Relaxed structures from a DFT study of C2H6 adsorbed on hydroxylated wurtzite ZnO(10-10), with 3.0 terminal OH, 3.0 bridging OH and 3.0 H2O per nm²

They can include metastable forms and reference structures, such as a clean host or a free molecule. Learned potentials proposed many of the starting structures, and made any amorphous part.

A slab (C2H38O80Zn64), relaxed in r2SCAN+rVV10 with the first 88 atoms held:
184
Lattice="12.9027 0 0 0 10.3924 0 0 0 35" pbc="T T F"
H 1.854 4.167 5.003
H 8.318 4.17 5.008
H 1.847 9.373 5
H 8.319 9.37 5.009
H 6.069 4.037 5.57
H 12.515 4.037 5.569
H 6.075 9.238 5.571
H 12.517 9.236 5.568
O 1.286 4.003 5.761
O 5.088 4.026 5.765
O 7.744 4.007 5.762
O 11.533 4.026 5.764
O 1.282 9.206 5.76
O 5.092 9.226 5.764
O 7.747 9.205 5.763
O 11.533 9.224 5.76
H 4.942 3.122 6.176
H 11.389 3.121 6.174
H 4.946 8.321 6.171
H 11.388 8.32 6.169
H 1.544 2.453 6.562
H 7.999 2.456 6.565
H 1.546 7.647 6.561
H 8.002 7.651 6.565
O 4.84 1.925 7.349
O 11.291 1.925 7.347
Zn 1.596 5.087 7.326
Zn 8.048 5.091 7.327
O 4.841 7.121 7.347
O 11.292 7.121 7.347
Zn 1.595 10.286 7.326
Zn 8.048 10.287 7.33
Zn 4.858 0.016 7.388
Zn 11.307 0.016 7.384
O 1.598 1.899 7.387
O 8.049 1.902 7.389
Zn 4.857 5.213 7.388
Zn 11.308 5.212 7.388
O 1.599 7.095 7.386
O 8.051 7.097 7.39
Zn 3.285 2.573 8.286
Zn 6.37 2.577 8.334
Zn 9.738 2.574 8.288
Zn 12.822 2.575 8.333
O 3.223 4.545 8.29
O 9.675 4.546 8.292
Zn 3.287 7.769 8.285
Zn 6.372 7.772 8.333
Zn 9.739 7.77 8.288
Zn 12.823 7.772 8.332
O 3.223 9.742 8.289
O 9.676 9.742 8.292
O 0.008 4.541 8.365
O 6.46 4.542 8.366
O 0.007 9.737 8.365
O 6.46 9.737 8.367
O 3.217 1.942 10.145
O 9.669 1.943 10.146
O 3.217 7.139 10.144
O 9.669 7.139 10.147
O 0 1.941 10.18
O 6.451 1.942 10.181
Zn 0.002 5.164 10.217
Zn 3.221 5.161 10.169
Zn 6.453 5.164 10.218
Zn 9.673 5.161 10.171
O 0 7.138 10.18
O 6.451 7.138 10.181
Zn 0.001 10.359 10.217
Zn 3.221 10.357 10.169
Zn 6.452 10.36 10.218
Zn 9.673 10.357 10.171
Zn 1.617 2.58 11.08
Zn 4.825 2.575 11.082
Zn 8.068 2.58 11.08
Zn 11.278 2.576 11.082
O 1.624 4.546 11.136
O 4.824 4.545 11.131
O 8.075 4.546 11.136
O 11.277 4.545 11.132
Zn 1.617 7.777 11.079
Zn 4.826 7.771 11.081
Zn 8.068 7.777 11.08
Zn 11.279 7.772 11.082
O 1.623 9.742 11.136
O 4.824 9.74 11.131
O 8.075 9.743 11.136
O 11.276 9.74 11.132
O 1.597 7.159 12.95
O 1.598 1.963 12.952
O 4.845 1.96 12.958
O 8.049 1.964 12.954
O 11.293 1.96 12.957
Zn 1.607 5.19 12.988
Zn 4.843 5.183 12.984
Zn 8.059 5.189 12.99
Zn 11.291 5.183 12.985
O 4.844 7.155 12.956
O 8.05 7.158 12.952
O 11.294 7.155 12.956
Zn 1.606 10.387 12.987
Zn 4.843 10.38 12.983
Zn 8.06 10.387 12.989
Zn 11.292 10.38 12.984
Zn 3.218 2.584 13.875
Zn 6.45 2.58 13.921
Zn 9.668 2.583 13.878
Zn 12.9 2.581 13.914
O 0.002 4.558 13.927
O 3.221 4.556 13.899
O 6.454 4.558 13.931
O 9.672 4.556 13.905
Zn 3.216 7.779 13.871
Zn 6.451 7.775 13.915
Zn 9.669 7.779 13.876
Zn 12.9 7.776 13.914
O 0.002 9.754 13.926
O 3.221 9.751 13.897
O 6.455 9.754 13.927
O 9.673 9.752 13.904
O 3.21 1.961 15.723
O 9.662 1.96 15.726
Zn 3.297 5.189 15.745
O 3.207 7.153 15.717
O 9.662 7.155 15.723
Zn 3.295 10.389 15.74
O 6.449 1.968 15.802
O 12.9 1.964 15.79
Zn 6.383 5.182 15.793
Zn 9.752 5.191 15.752
Zn 12.834 5.187 15.786
O 6.45 7.156 15.792
O 12.899 7.159 15.791
Zn 6.387 10.388 15.784
Zn 9.753 10.388 15.75
Zn 12.835 10.384 15.784
Zn 4.812 2.63 16.71
Zn 11.269 2.632 16.699
O 1.618 4.514 16.694
O 4.826 4.54 16.731
O 8.072 4.514 16.699
O 11.285 4.541 16.734
Zn 4.814 7.828 16.684
Zn 11.267 7.828 16.698
O 1.62 9.71 16.69
O 4.831 9.734 16.716
O 8.07 9.712 16.692
O 11.286 9.736 16.731
Zn 1.621 2.508 16.761
Zn 8.076 2.507 16.773
Zn 1.621 7.704 16.757
Zn 8.074 7.705 16.76
H 1.67 5.07 17.516
H 8.12 5.058 17.527
H 1.668 10.266 17.514
H 8.125 10.263 17.518
H 4.714 0.508 17.876
H 11.199 0.542 17.909
H 11.188 5.74 17.913
H 4.723 5.753 17.908
O 1.921 1.422 18.325
O 4.574 1.408 18.305
O 8.406 1.414 18.327
O 11.053 1.445 18.321
O 1.931 6.622 18.324
O 8.394 6.638 18.332
O 11.043 6.645 18.322
O 4.577 6.658 18.312
H 3.594 1.429 18.507
H 10.069 1.453 18.511
H 3.595 6.667 18.509
H 10.059 6.659 18.513
H 1.35 1.588 19.079
H 7.865 1.593 19.101
H 6.317 3.149 19.146
H 1.358 6.783 19.078
H 7.847 6.822 19.099
H 6.376 4.9 19.344
H 3.992 4.038 19.391
C 6.112 3.966 19.843
C 4.649 3.953 20.261
H 6.777 3.847 20.702
H 4.394 3.025 20.774
H 4.421 4.787 20.927

A slab (C2H38O80Zn64), relaxed in r2SCAN+rVV10 with the first 88 atoms held:
184
Lattice="12.9027 0 0 0 10.3924 0 0 0 35" pbc="T T F"
H 1.854 4.167 5.003
H 8.318 4.17 5.008
H 1.847 9.373 5
H 8.319 9.37 5.009
H 6.069 4.037 5.57
H 12.515 4.037 5.569
H 6.075 9.238 5.571
H 12.517 9.236 5.568
O 1.286 4.003 5.761
O 5.088 4.026 5.765
O 7.744 4.007 5.762
O 11.533 4.026 5.764
O 1.282 9.206 5.76
O 5.092 9.226 5.764
O 7.747 9.205 5.763
O 11.533 9.224 5.76
H 4.942 3.122 6.176
H 11.389 3.121 6.174
H 4.946 8.321 6.171
H 11.388 8.32 6.169
H 1.544 2.453 6.562
H 7.999 2.456 6.565
H 1.546 7.647 6.561
H 8.002 7.651 6.565
O 4.84 1.925 7.349
O 11.291 1.925 7.347
Zn 1.596 5.087 7.326
Zn 8.048 5.091 7.327
O 4.841 7.121 7.347
O 11.292 7.121 7.347
Zn 1.595 10.286 7.326
Zn 8.048 10.287 7.33
Zn 4.858 0.016 7.388
Zn 11.307 0.016 7.384
O 1.598 1.899 7.387
O 8.049 1.902 7.389
Zn 4.857 5.213 7.388
Zn 11.308 5.212 7.388
O 1.599 7.095 7.386
O 8.051 7.097 7.39
Zn 3.285 2.573 8.286
Zn 6.37 2.577 8.334
Zn 9.738 2.574 8.288
Zn 12.822 2.575 8.333
O 3.223 4.545 8.29
O 9.675 4.546 8.292
Zn 3.287 7.769 8.285
Zn 6.372 7.772 8.333
Zn 9.739 7.77 8.288
Zn 12.823 7.772 8.332
O 3.223 9.742 8.289
O 9.676 9.742 8.292
O 0.008 4.541 8.365
O 6.46 4.542 8.366
O 0.007 9.737 8.365
O 6.46 9.737 8.367
O 3.217 1.942 10.145
O 9.669 1.943 10.146
O 3.217 7.139 10.144
O 9.669 7.139 10.147
O 0 1.941 10.18
O 6.451 1.942 10.181
Zn 0.002 5.164 10.217
Zn 3.221 5.161 10.169
Zn 6.453 5.164 10.218
Zn 9.673 5.161 10.171
O 0 7.138 10.18
O 6.451 7.138 10.181
Zn 0.001 10.359 10.217
Zn 3.221 10.357 10.169
Zn 6.452 10.36 10.218
Zn 9.673 10.357 10.171
Zn 1.617 2.58 11.08
Zn 4.825 2.575 11.082
Zn 8.068 2.58 11.08
Zn 11.278 2.576 11.082
O 1.624 4.546 11.136
O 4.824 4.545 11.131
O 8.075 4.546 11.136
O 11.277 4.545 11.132
Zn 1.617 7.777 11.079
Zn 4.826 7.771 11.081
Zn 8.068 7.777 11.08
Zn 11.279 7.772 11.082
O 1.623 9.742 11.136
O 4.824 9.74 11.131
O 8.075 9.743 11.136
O 11.276 9.74 11.132
O 1.596 1.962 12.952
O 4.841 1.958 12.955
O 8.048 1.962 12.951
O 11.294 1.959 12.956
Zn 1.607 5.19 12.989
Zn 4.84 5.184 12.983
Zn 8.059 5.191 12.988
Zn 11.293 5.184 12.984
O 1.596 7.159 12.953
O 4.841 7.156 12.956
O 8.05 7.16 12.952
O 11.296 7.157 12.958
Zn 1.606 10.386 12.99
Zn 4.839 10.379 12.984
Zn 8.058 10.386 12.989
Zn 11.293 10.379 12.985
Zn 3.216 2.583 13.874
Zn 6.447 2.58 13.913
Zn 9.668 2.584 13.874
Zn 12.899 2.58 13.917
O 0.001 4.558 13.929
O 3.221 4.556 13.901
O 6.453 4.557 13.924
O 9.672 4.556 13.901
Zn 3.215 7.779 13.877
Zn 6.448 7.777 13.913
Zn 9.669 7.779 13.876
Zn 12.901 7.776 13.922
O 0.002 9.754 13.932
O 3.22 9.752 13.904
O 6.452 9.754 13.927
O 9.672 9.752 13.901
O 3.211 1.957 15.721
O 9.658 1.959 15.721
Zn 3.3 5.192 15.747
Zn 9.749 5.192 15.746
O 3.208 7.157 15.725
O 9.662 7.157 15.725
Zn 3.3 10.386 15.75
Zn 9.747 10.387 15.746
O 6.444 1.963 15.789
O 12.895 1.961 15.794
Zn 6.383 5.187 15.782
Zn 12.833 5.191 15.787
O 6.446 7.16 15.789
O 12.897 7.164 15.802
Zn 6.38 10.383 15.786
Zn 12.832 10.381 15.793
Zn 4.814 2.632 16.698
Zn 11.262 2.633 16.697
O 1.617 4.513 16.682
O 4.833 4.54 16.729
O 8.069 4.515 16.689
O 11.281 4.541 16.73
Zn 4.816 7.827 16.698
Zn 11.264 7.83 16.71
O 1.62 9.708 16.698
O 4.831 9.736 16.735
O 8.067 9.71 16.691
O 11.277 9.739 16.735
Zn 1.62 2.512 16.753
Zn 8.069 2.509 16.755
Zn 1.622 7.701 16.772
Zn 8.07 7.704 16.758
H 1.673 5.068 17.509
H 8.117 5.071 17.512
H 1.671 10.26 17.522
H 8.116 10.266 17.514
H 4.735 0.545 17.915
H 11.16 0.546 17.908
H 4.748 5.736 17.906
H 11.17 5.727 17.902
O 1.944 1.446 18.323
O 4.589 1.449 18.323
O 8.368 1.427 18.323
O 11.017 1.45 18.319
O 1.95 6.583 18.311
O 4.597 6.638 18.319
O 8.371 6.619 18.322
O 11.023 6.629 18.32
H 3.605 1.464 18.511
H 10.034 1.465 18.512
H 3.612 6.639 18.503
H 10.04 6.643 18.513
H 1.389 1.615 19.088
H 7.791 1.589 19.073
H 1.419 6.767 19.09
H 7.794 6.78 19.074
H 12.897 10.06 19.234
H 12.795 8.31 19.377
H 2.32 9.112 19.594
C 0.165 9.223 19.913
C 1.603 9.194 20.416
H 12.359 9.326 20.737
H 1.849 10.102 20.968
H 1.777 8.349 21.087
